Relaxed surfaces of Sc2YSi4 (Cmcm)

Miller indices refer to the conventional cell with roughly a = 3.8 Å, b = 10.0 Å, c = 13.4 Å. A slab's termination, or an adsorbate's site, needn't be the most stable one. Unless it was free, the lattice is the bulk crystal's, which may come from another functional.

A (112) slab (32 Sc, 64 Si and 16 Y atoms), relaxed in r2SCAN:
112
Lattice="10.9156 0 0 2.6962 14.9585 0 0 0 27.901" pbc="T T F"
Si 12.132 7.462 7.82
Si 0.126 0.057 7.977
Sc 9.885 5.731 8.235
Si 3.048 3.383 8.349
Sc 4.376 5.78 8.294
Si 8.484 3.351 8.402
Si 6.657 13.205 8.388
Si 12.192 13.205 8.404
Si 1.665 5.29 8.817
Si 7.19 5.32 8.78
Y 12.122 10.334 8.993
Y 6.626 10.483 9.101
Sc 2.941 0.618 9.247
Y 11.17 2.799 9.165
Y 5.723 2.907 9.208
Sc 3.963 12.713 9.299
Sc 9.353 12.709 9.268
Sc 8.534 0.673 9.373
Si 5.184 8.02 9.461
Si 10.561 7.933 9.559
Si 9.299 9.963 9.886
Si 3.853 9.967 9.961
Si 5.795 0.175 10.066
Si 0.322 0.117 10.327
Sc 7.905 7.443 10.456
Sc 2.467 7.451 10.466
Si 5.534 5.77 10.811
Si 6.817 13.244 10.798
Si 10.964 5.712 10.854
Si 12.267 13.246 10.88
Sc 3.057 4.112 11.131
Sc 8.506 4.07 11.164
Si 5.162 11.383 11.445
Si 10.641 11.383 11.356
Si 1.679 1.619 11.554
Si 7.105 1.596 11.561
Si 5.799 3.56 12.059
Si 11.269 3.559 12.051
Y 5.282 8.664 12.3
Y 10.735 8.688 12.307
Sc 2.467 10.887 12.327
Sc 7.957 10.902 12.309
Y 4.317 1.115 12.413
Sc 4.351 13.838 12.442
Sc 9.777 13.843 12.406
Y 9.749 1.152 12.479
Si 3.787 6.236 12.679
Si 9.251 6.247 12.687
Si 2.451 8.186 13.168
Si 7.903 8.202 13.183
Si 7.135 13.336 13.357
Si 12.591 13.341 13.36
Sc 1.107 5.71 13.604
Sc 6.579 5.709 13.582
Si 4.134 4.013 13.936
Si 10.913 11.513 13.94
Si 9.543 4.048 13.965
Si 5.461 11.506 13.961
Sc 1.655 2.351 14.297
Sc 7.099 2.352 14.319
Si 3.782 9.678 14.541
Si 9.238 9.683 14.544
Si 3.007 14.833 14.733
Si 8.47 14.817 14.718
Si 4.426 1.814 15.214
Si 9.89 1.825 15.222
Y 3.928 6.909 15.422
Y 9.361 6.945 15.488
Sc 6.596 9.176 15.495
Sc 12.023 9.181 15.459
Sc 2.991 12.132 15.574
Sc 8.417 12.117 15.592
Y 5.638 14.331 15.594
Y 11.091 14.355 15.601
Si 7.878 4.501 15.842
Si 2.408 4.502 15.85
Si 11.998 6.442 16.347
Si 6.572 6.464 16.34
Si 5.732 11.636 16.545
Si 11.211 11.636 16.456
Sc 5.171 3.99 16.737
Sc 10.62 3.949 16.77
Si 2.713 2.349 17.047
Si 4.106 9.773 17.021
Si 8.143 2.291 17.09
Si 9.556 9.775 17.103
Sc 0.294 0.61 17.435
Sc 5.772 0.617 17.445
Si 2.439 7.944 17.574
Si 7.882 7.886 17.835
Si 12.52 13.052 17.94
Si 7.075 13.056 18.015
Si 3.116 0.128 18.342
Si 8.493 0.04 18.44
Sc 5.143 7.387 18.528
Sc 7.02 10.31 18.633
Sc 12.41 10.306 18.602
Y 7.954 5.153 18.693
Y 2.507 5.261 18.736
Sc 10.736 7.442 18.654
Y 9.747 12.536 18.8
Y 4.251 12.685 18.908
Si 6.487 2.74 19.121
Si 1.097 2.77 19.084
Si 5.193 4.709 19.499
Si 4.181 9.814 19.497
Si 9.716 9.814 19.513
Sc 9.301 2.281 19.607
Si 10.629 4.678 19.552
Sc 3.792 2.33 19.666
Si 2.636 8.004 19.924
Si 1.545 0.599 20.081

A (132) slab (20 Sc, 40 Si and 10 Y atoms), relaxed in r2SCAN:
70
Lattice="7.6953 0 0 -1.9586 14.0754 0 0 0 26.8427" pbc="T T F"
Y 0.222 3.088 7.613
Si 2.336 5.032 7.811
Si 3.092 2.83 7.991
Sc 5.004 4.961 8.353
Sc 5.618 11.937 8.612
Si 7.131 0.516 8.677
Si 0.228 5.87 8.685
Si 0.762 11.783 8.7
Si 3.021 13.211 8.921
Sc 2.23 0.382 9.062
Si 4.603 9.432 9.208
Sc 2.752 7.191 9.421
Si 5.499 7.247 9.597
Y -0.141 9.192 9.568
Y 5.016 2.041 9.929
Si 6.982 4.131 10.182
Si 0.308 1.95 10.378
Sc 2.173 4.046 10.487
Sc 2.716 10.934 10.643
Si 5.579 10.785 11.034
Si -0.031 12.184 10.976
Si 4.754 5.326 11.091
Si 2.173 13.608 11.132
Sc 5.059 13.519 11.401
Si 1.677 8.496 11.618
Sc -0.227 6.368 11.673
Si 2.621 6.291 12.006
Y 4.655 8.33 12.103
Y 2.154 1.148 12.383
Si 4.169 3.216 12.484
Si 5.103 0.984 12.748
Sc 7.017 3.099 12.82
Sc -0.193 10.049 13.071
Si 1.959 4.272 13.421
Si 2.623 9.918 13.366
Si 4.827 11.31 13.421
Si -0.665 12.702 13.477
Sc 2.152 12.57 13.772
Sc 4.595 5.445 14.023
Si 6.51 7.561 14.094
Si -0.252 5.328 14.358
Y 1.763 7.396 14.46
Y 6.958 0.214 14.739
Si 1.297 2.253 14.837
Si 2.24 0.049 15.225
Sc 4.144 2.176 15.169
Sc 4.595 9.101 15.441
Si -0.214 9.012 15.711
Si 6.859 3.218 15.752
Si 4.075 11.834 15.809
Si 1.989 10.435 15.867
Sc -0.757 11.686 16.199
Sc 1.744 4.498 16.356
Si 3.609 6.594 16.465
Si 4.631 4.413 16.661
Y 6.596 6.504 16.914
Si 6.113 1.297 17.246
Y 2.1 13.428 17.275
Sc 1.165 1.354 17.421
Si 5.051 13.188 17.634
Sc 1.688 8.163 17.781
Si -1.062 9.409 17.921
Si 1.197 10.836 18.143
Si 3.689 2.674 18.158
Si 4.482 8.028 18.165
Sc 4.036 10.683 18.231
Sc 6.608 3.584 18.49
Si 0.825 5.715 18.851
Si 1.581 3.512 19.032
Y 3.696 5.456 19.23

A (010) slab (24 Sc, 48 Si and 12 Y atoms), relaxed in r2SCAN:
84
Lattice="7.6721 0 0 0 13.1212 0 0 0 30.629" pbc="T T F"
Y 0.001 9.74 7.83
Y 3.837 9.942 7.83
Si 0.002 6.809 8.185
Si 3.838 12.873 8.185
Si 2.002 7.912 8.744
Si 5.672 7.912 8.743
Si 1.836 11.769 8.743
Si 5.838 11.769 8.744
Sc 2.021 1.291 9.672
Sc 5.654 1.289 9.675
Sc 1.818 5.271 9.675
Sc 5.858 5.27 9.672
Si 0.002 3.228 10.083
Si 3.838 3.332 10.083
Si 1.918 9.841 10.179
Si 5.754 9.841 10.179
Sc 0 7.902 10.911
Sc 3.837 7.878 10.893
Sc 0.001 11.804 10.893
Sc 3.836 11.78 10.911
Si 0.001 1.338 11.617
Si 3.837 5.223 11.617
Si 3.836 1.342 11.701
Si 0 5.219 11.701
Y 1.919 3.28 12.504
Y 5.755 3.28 12.504
Si 1.922 0.011 12.728
Si 5.752 0.016 12.726
Si 1.916 6.545 12.726
Si 5.758 6.55 12.728
Y 1.918 9.84 13.024
Y 5.754 9.842 13.024
Si 3.838 7.88 13.878
Si 7.671 7.873 13.885
Si 0.002 11.802 13.878
Si 3.835 11.809 13.885
Sc 3.838 1.314 14.621
Sc 7.671 1.31 14.613
Sc 0.002 5.246 14.621
Sc 3.835 5.25 14.613
Si 1.919 3.28 15.33
Si 5.755 3.28 15.33
Si 3.835 9.841 15.299
Si 7.671 9.841 15.299
Sc 1.916 7.875 16.008
Sc 5.755 7.871 16.016
Sc 1.919 11.811 16.016
Sc 5.752 11.807 16.008
Si 5.755 1.312 16.744
Si 1.919 5.249 16.744
Si 1.916 1.319 16.751
Si 5.752 5.241 16.751
Y 0 3.281 17.605
Y 3.836 3.279 17.605
Si 0.002 6.577 17.903
Si 3.833 6.572 17.901
Si 3.838 13.105 17.903
Si 7.669 13.11 17.901
Y -0.001 9.841 18.125
Y 3.835 9.841 18.125
Si 1.918 7.903 18.928
Si 5.754 11.779 18.928
Si 5.753 7.898 19.012
Si 1.917 11.784 19.012
Sc 1.917 1.318 19.736
Sc 5.754 1.341 19.718
Sc 1.918 5.219 19.718
Sc 5.753 5.243 19.736
Si 0 3.28 20.45
Si 3.836 3.28 20.45
Si 5.752 9.789 20.546
Si 1.916 9.893 20.546
Sc 0.1 7.85 20.954
Sc 3.733 7.851 20.957
Sc 3.937 11.832 20.954
Sc 7.569 11.83 20.957
Si 0.082 1.352 21.886
Si 3.752 1.352 21.885
Si 3.918 5.209 21.886
Si 7.588 5.209 21.885
Si 5.753 0.249 22.444
Si 1.916 6.312 22.444
Y 5.753 3.179 22.799
Y 1.917 3.381 22.799

A (113) slab (32 Sc, 64 Si and 16 Y atoms), relaxed in r2SCAN:
112
Lattice="10.9156 0 0 -1.4135 16.9778 0 0 0 26.4023" pbc="T T F"
Si 2.525 15.019 8.015
Si 8.055 15.105 8.038
Si -1.283 16.928 7.96
Si 1.021 9.742 8.087
Si 6.514 9.765 8.089
Y 2.492 12.204 8.238
Y 7.964 12.229 8.242
Sc -0.159 14.411 8.822
Sc 5.203 14.416 8.807
Si 5.185 11.575 8.939
Si 3.081 3.077 9.017
Si 8.508 3.112 8.998
Sc 9.277 9.042 9.046
Si -0.279 11.576 8.957
Si 1.031 7.548 9.072
Si 6.463 7.58 9.079
Sc 3.814 9.038 9.063
Sc 2.981 0.226 9.317
Sc 4.48 5.506 9.337
Sc 9.944 5.487 9.331
Sc 8.56 0.309 9.444
Y 0.293 2.438 9.64
Y 5.764 2.504 9.718
Si 1.756 4.908 9.735
Si 7.217 4.931 9.78
Si 4.419 16.658 10.057
Si -1.054 16.556 10.28
Si 2.679 14.653 10.397
Si 8.162 14.671 10.482
Si 1.033 12.743 10.708
Si 6.491 12.786 10.666
Si -0.361 7.458 11.029
Si 5.103 7.47 11.069
Y 1.136 9.94 11.052
Y 6.591 9.967 11.05
Sc 3.811 12.119 11.469
Sc 9.263 12.112 11.485
Sc 2.411 6.798 11.717
Sc 7.863 6.815 11.734
Si 1.705 0.836 11.766
Si 7.135 0.818 11.774
Si 0.178 4.921 11.784
Si 5.61 4.96 11.816
Si 3.77 9.326 11.825
Si 9.227 9.323 11.803
Sc 8.544 3.348 11.871
Sc 3.078 3.368 11.87
Sc 5.69 14.998 12.137
Sc 0.273 14.981 12.156
Y 4.343 0.171 12.493
Y 9.778 0.197 12.572
Si 0.362 2.616 12.651
Si 5.817 2.617 12.658
Si 3.051 14.309 12.956
Si 8.509 14.325 12.958
Si 1.343 12.403 13.198
Si 6.811 12.436 13.204
Si -0.355 10.515 13.444
Si 5.103 10.53 13.446
Si 3.75 5.245 13.745
Si 9.205 5.246 13.751
Y -0.21 7.664 13.83
Y 5.224 7.691 13.909
Sc 7.881 9.858 14.246
Sc 2.464 9.841 14.266
Sc 1.024 4.513 14.531
Sc 6.49 4.494 14.532
Si 3.958 2.902 14.586
Si 9.39 2.94 14.619
Si 2.432 7.043 14.628
Si 7.863 7.026 14.636
Si -1.073 15.517 14.599
Si 4.384 15.514 14.577
Sc 1.705 1.046 14.669
Sc 7.156 1.063 14.686
Sc 4.343 12.72 14.933
Sc 9.806 12.728 14.918
Si 4.465 0.391 15.333
Si 9.928 0.403 15.374
Y 1.563 14.872 15.352
Y 7.018 14.899 15.35
Si 1.663 12.053 15.736
Si 7.121 12.096 15.694
Si -0.008 10.169 15.921
Si 5.475 10.186 16.005
Si 9.208 8.283 16.122
Si 3.735 8.182 16.346
Si 2.351 2.93 16.623
Si 7.812 2.953 16.667
Y 3.804 5.358 16.684
Y 9.274 5.423 16.763
Sc 1.008 7.553 16.958
Sc 5.087 2.355 17.066
Sc 10.539 2.374 17.071
Sc 6.587 7.635 17.085
Si 3.105 0.281 17.324
Si 8.536 0.313 17.33
Sc 4.34 15.801 17.339
Si 1.06 4.75 17.404
Si 6.487 4.784 17.386
Si 8.433 13.263 17.445
Sc -1.123 15.797 17.356
Si 2.969 13.264 17.463
Sc 2.951 10.423 17.595
Sc 8.313 10.428 17.58
Y 0.19 12.611 18.16
Y 5.662 12.635 18.164
Si 1.64 15.074 18.313
Si 7.133 15.097 18.315
Si 9.437 7.911 18.442
Si 0.099 9.734 18.365
Si 5.629 9.82 18.387

A (001) slab (8 Sc, 16 Si and 4 Y atoms), relaxed in r2SCAN:
28
Lattice="5.4578 0 0 -2.6962 7.1828 0 0 0 28.4212" pbc="T T F"
Si 0.138 0.061 8.044
Si 0.447 2.26 8.842
Sc 3.027 0.972 8.883
Si -0.991 5.724 8.89
Sc 1.64 4.851 9.012
Si 1.729 2.653 10.843
Y -1.095 3.668 10.908
Si 0.287 6.291 10.93
Y 0.218 0.112 10.999
Sc 3.018 1.131 12.919
Si 0.36 2.23 12.885
Sc 1.696 4.727 12.872
Si -0.988 5.739 12.908
Si 0.072 0.035 14.152
Si 4.038 3.556 14.27
Si 3.75 1.361 15.537
Sc 1.092 2.46 15.502
Si 2.401 5.035 15.513
Sc -0.282 6.047 15.549
Y 3.892 3.479 17.422
Si 1.127 4.483 17.491
Y 2.508 7.106 17.513
Si 2.381 0.938 17.578
Sc -0.226 5.923 19.409
Sc 1.082 2.62 19.539
Si 2.405 5.05 19.531
Si 3.662 1.332 19.579
Si 3.972 3.531 20.378

A (112) slab (16 Sc, 32 Si and 8 Y atoms), relaxed in r2SCAN with the first 22 atoms held:
56
Lattice="5.4578 0 0 2.6962 14.9585 0 0 0 27.5289" pbc="T T F"
Si 5.088 11.399 11.396
Si 1.697 1.588 11.581
Si 5.828 3.543 12.084
Y 5.236 8.672 12.303
Sc 2.415 10.907 12.319
Y 4.331 1.113 12.448
Sc 4.391 13.836 12.432
Si 3.739 6.242 12.667
Si 2.412 8.197 13.17
Si 7.176 13.344 13.355
Sc 1.067 5.729 13.578
Si 4.11 4.03 13.951
Si 5.458 11.51 13.951
Sc 1.695 2.331 14.323
Si 3.739 9.675 14.546
Si 3.045 14.822 14.731
Si 4.48 1.819 15.234
Y 3.888 6.948 15.453
Sc 6.525 9.183 15.469
Sc 3.043 12.112 15.582
Y 5.679 14.347 15.598
Si 2.391 4.517 15.817
Si 6.657 7.455 7.822
Si 0.104 0.054 7.949
Sc 4.355 5.773 8.238
Si 2.986 3.403 8.362
Si 6.737 13.189 8.381
Si 1.612 5.295 8.841
Y 6.623 10.349 8.999
Y 5.674 2.797 9.169
Sc 2.991 0.637 9.266
Sc 3.93 12.711 9.257
Si 5.098 7.941 9.569
Si 3.815 9.979 9.903
Si 0.342 0.1 10.299
Sc 2.414 7.46 10.465
Si 6.784 13.233 10.848
Si 5.481 5.709 10.851
Sc 3.045 4.073 11.15
Si 6.537 6.47 16.313
Si 5.811 11.637 16.47
Sc 5.138 3.989 16.732
Si 2.68 2.328 17.065
Si 4.136 9.799 17.109
Sc 0.348 0.625 17.459
Si 2.388 7.893 17.766
Si 7.136 13.057 17.949
Si 3.133 0.041 18.455
Sc 5.154 7.435 18.526
Sc 7.07 10.324 18.623
Y 2.436 5.184 18.658
Y 4.347 12.546 18.801
Si 0.964 2.79 19.135
Si 5.115 4.75 19.494
Si 4.372 9.828 19.527
Sc 3.75 2.355 19.585

A (112) slab (16 Sc, 32 Si and 8 Y atoms), relaxed in r2SCAN with the first 20 atoms held:
56
Lattice="5.4578 0 0 2.6962 14.9585 0 0 0 27.901" pbc="T T F"
Si 4.48 1.819 12.084
Y 3.888 6.948 12.303
Sc 6.525 9.183 12.319
Sc 3.043 12.112 12.432
Y 5.679 14.347 12.448
Si 2.391 4.517 12.667
Si 6.522 6.473 13.17
Si 5.828 11.62 13.355
Sc 5.177 4.005 13.578
Si 2.762 2.306 13.951
Si 4.11 9.785 13.951
Sc 0.347 0.607 14.323
Si 2.391 7.95 14.546
Si 7.155 13.097 14.731
Si 3.132 0.094 15.234
Y 2.54 5.223 15.453
Sc 5.177 7.458 15.469
Sc 7.153 10.387 15.582
Y 4.331 12.622 15.598
Si 1.043 2.793 15.817
Si 5.304 5.729 7.817
Sc 3.045 4.044 8.228
Si 1.686 1.632 8.355
Si 5.214 11.442 8.39
Si 5.788 3.572 8.833
Y 5.257 8.639 9.011
Y 4.373 1.159 9.235
Sc 2.507 10.96 9.268
Sc 4.399 13.852 9.353
Si 3.748 6.208 9.574
Si 2.465 8.246 9.929
Si 7.171 13.401 10.116
Sc 1.061 5.733 10.461
Si 5.452 11.502 10.799
Si 4.131 3.994 10.85
Sc 1.701 2.359 11.151
Si 3.787 9.652 11.401
Si 3.029 14.818 11.576
Si 5.178 4.731 16.345
Si 4.436 9.908 16.512
Sc 3.789 2.268 16.74
Si 1.32 0.612 17.075
Si 2.768 8.063 17.067
Sc 7.132 13.855 17.465
Si 6.519 6.239 17.606
Si 5.765 11.338 17.974
Si 4.44 13.272 18.466
Sc 3.851 5.7 18.625
Sc 5.618 8.575 18.635
Y 1.13 3.538 18.728
Y 2.955 10.832 18.809
Si 5.122 1.051 19.133
Si 3.812 2.992 19.484
Sc 2.43 0.625 19.589
Si 2.809 8.088 19.55
Si 1.284 6.273 19.957

A (011) slab (12 Sc, 24 Si and 6 Y atoms), relaxed in r2SCAN:
42
Lattice="3.8361 0 0 0 16.6313 0 0 0 28.0383" pbc="T T F"
Si 0 2.848 7.728
Y 1.918 0.737 8.135
Sc 1.918 11.864 8.568
Sc 1.918 4.163 9.326
Si 0 2.119 9.946
Si 0 10.465 9.869
Si 0 13.018 9.991
Si 1.918 14.662 10.022
Si 0 16.322 10.019
Si 0 6.311 10.273
Sc 1.918 8.507 10.666
Sc 1.918 0.987 11.743
Si 1.918 5.908 11.676
Y 1.918 11.85 11.825
Y 0 3.803 12.222
Si 0 9.764 12.301
Sc 0 14.758 12.298
Sc 0 7.235 13.339
Si 0 1.103 14.019
Si 1.918 5.241 13.993
Si 1.918 9.419 14.019
Si 1.918 13.597 14.046
Si 1.918 16.025 13.966
Si 1.918 2.814 14.072
Sc 0 11.603 14.699
Sc 0 4.08 15.74
Si 0 9.074 15.737
Y 0 15.035 15.817
Y 1.918 6.988 16.213
Sc 1.918 1.22 16.295
Si 1.918 12.93 16.363
Sc 1.918 10.331 17.372
Si 0 12.527 17.765
Si 0 2.516 18.019
Si 1.918 4.176 18.017
Si 0 5.821 18.047
Si 0 0.088 18.092
Si 0 8.374 18.169
Sc 1.918 14.676 18.713
Sc 1.918 6.974 19.47
Y 1.918 1.47 19.904
Si 0 15.99 20.311
